Relaxed crystal structures

Nb3TeI3Cl4 (P3m1), relaxed in r2SCAN+rVV10:
{"group": "P3m1", "cell": {"a": 7.201, "c": 6.926}, "sites": [["Nb", "3d", 0.141, 0.859, 0.5], ["Te", "1a", 0, 0, 0.7964], ["I", "3d", 0.8285, 0.1715, 0.2288], ["Cl", "3d", 0.4968, 0.5032, 0.6842], ["Cl", "1b", "1/3", "2/3", 0.3175]]}

Nb3TeBr3Cl4 (P3m1), relaxed in r2SCAN+rVV10:
{"group": "P3m1", "cell": {"a": 6.99, "c": 6.765}, "sites": [["Nb", "3d", 0.1404, 0.8596, 0.5], ["Te", "1a", 0, 0, 0.8098], ["Br", "3d", 0.8296, 0.1704, 0.2489], ["Cl", "3d", 0.4987, 0.5013, 0.6916], ["Cl", "1b", "1/3", "2/3", 0.3028]]}

LiNb3SbBr3Cl4 (P3m1), relaxed in r2SCAN+rVV10:
{"group": "P3m1", "cell": {"a": 7.087, "c": 6.732}, "sites": [["Nb", "3d", 0.1369, 0.8631, 0.5], ["Sb", "1a", 0, 0, 0.8155], ["Br", "3d", 0.8299, 0.1701, 0.2443], ["Cl", "3d", 0.497, 0.503, 0.6978], ["Cl", "1b", "1/3", "2/3", 0.309], ["Li", "1c", "2/3", "1/3", 0.5369]]}

Nb3TeBr4Cl3 (P3m1), relaxed in r2SCAN+rVV10:
{"group": "P3m1", "cell": {"a": 7.103, "c": 6.597}, "sites": [["Nb", "3d", 0.1362, 0.8638, 0.5], ["Te", "1a", 0, 0, 0.8199], ["Cl", "3d", 0.8358, 0.1642, 0.2657], ["Br", "3d", 0.5013, 0.4987, 0.7148], ["Br", "1b", "1/3", "2/3", 0.2745]]}

Nb3PoBr3Cl4 (P3m1), relaxed in r2SCAN+rVV10:
{"group": "P3m1", "cell": {"a": 6.998, "c": 6.935}, "sites": [["Nb", "3d", 0.1404, 0.8596, 0.5], ["Po", "1a", 0, 0, 0.8184], ["Br", "3d", 0.8298, 0.1702, 0.2544], ["Cl", "3d", 0.4989, 0.5011, 0.6856], ["Cl", "1b", "1/3", "2/3", 0.3071]]}

Nb3TeBr3Cl4 (P3m1), relaxed in r2SCAN+D4:
{"group": "P3m1", "cell": {"a": 7.007, "c": 6.88}, "sites": [["Nb", "3d", 0.1402, 0.8598, 0.5], ["Te", "1a", 0, 0, 0.805], ["Br", "3d", 0.8302, 0.1698, 0.2527], ["Cl", "3d", 0.4985, 0.5015, 0.6874], ["Cl", "1b", "1/3", "2/3", 0.3067]]}

Nb3TeIBr3Cl3 (Cm), relaxed in r2SCAN+rVV10:
{"group": "Cm", "cell": {"a": 12.309, "b": 7.118, "c": 6.818, "beta": 95.56}, "sites": [["Nb", "2a", 0.1385, 0, 0.5], ["Nb", "4b", 0.9296, 0.2088, 0.4971], ["Te", "2a", 0.014, 0, 0.8064], ["I", "2a", 0.8152, 0, 0.2089], ["Br", "4b", 0.0727, 0.2558, 0.256], ["Cl", "2a", 0.505, 0, 0.6894], ["Cl", "4b", 0.7604, 0.7462, 0.6839], ["Br", "2a", 0.3217, 0, 0.2798]]}

Nb3TeI2Br2Cl3 (Cm), relaxed in r2SCAN+rVV10:
{"group": "Cm", "cell": {"a": 12.436, "b": 7.238, "c": 6.776, "beta": 94.97}, "sites": [["Nb", "2a", 0.1385, 0, 0.5], ["Nb", "4b", 0.9314, 0.2067, 0.4973], ["Te", "2a", 0.0133, 0, 0.8086], ["I", "2a", 0.8178, 0, 0.2133], ["Br", "4b", 0.0749, 0.2531, 0.2571], ["Cl", "2a", 0.5033, 0, 0.6867], ["Cl", "4b", 0.7611, 0.743, 0.6826], ["I", "2a", 0.3234, 0, 0.2458]]}

Nb3TeIBr3Cl3 (P-3m1), relaxed in r2SCAN+rVV10:
{"group": "P-3m1", "cell": {"a": 7.193, "c": 13.125}, "sites": [["Nb", "6i", 0.5323, 0.4677, 0.245], ["Te", "2d", "2/3", "1/3", 0.4077], ["Cl", "6i", 0.8276, 0.1724, 0.1265], ["Br", "6i", 0.1646, 0.8354, 0.349], ["I", "2d", "1/3", "2/3", 0.1173]]}

Nb3TeIBr3Cl3 (P3m1), relaxed in r2SCAN+rVV10:
{"group": "P3m1", "cell": {"a": 7.185, "c": 6.648}, "sites": [["Nb", "3d", 0.1348, 0.8652, 0.5], ["Te", "1a", 0, 0, 0.8192], ["Cl", "3d", 0.8381, 0.1619, 0.2684], ["Br", "3d", 0.5009, 0.4991, 0.7085], ["I", "1b", "1/3", "2/3", 0.2433]]}

TaNb2TeIBr3Cl3 (Cm), relaxed in r2SCAN+rVV10:
{"group": "Cm", "cell": {"a": 12.353, "b": 7.123, "c": 6.743, "beta": 90.27}, "sites": [["Ta", "2a", 0.136, 0, 0.5], ["Nb", "4b", 0.9294, 0.2062, 0.4973], ["Te", "2a", -0.0008, 0, 0.8113], ["Br", "2a", 0.8297, 0, 0.2484], ["Br", "4b", 0.0838, 0.2521, 0.252], ["Cl", "2a", 0.4935, 0, 0.686], ["Cl", "4b", 0.7486, 0.7424, 0.6831], ["I", "2a", 0.331, 0, 0.2408]]}
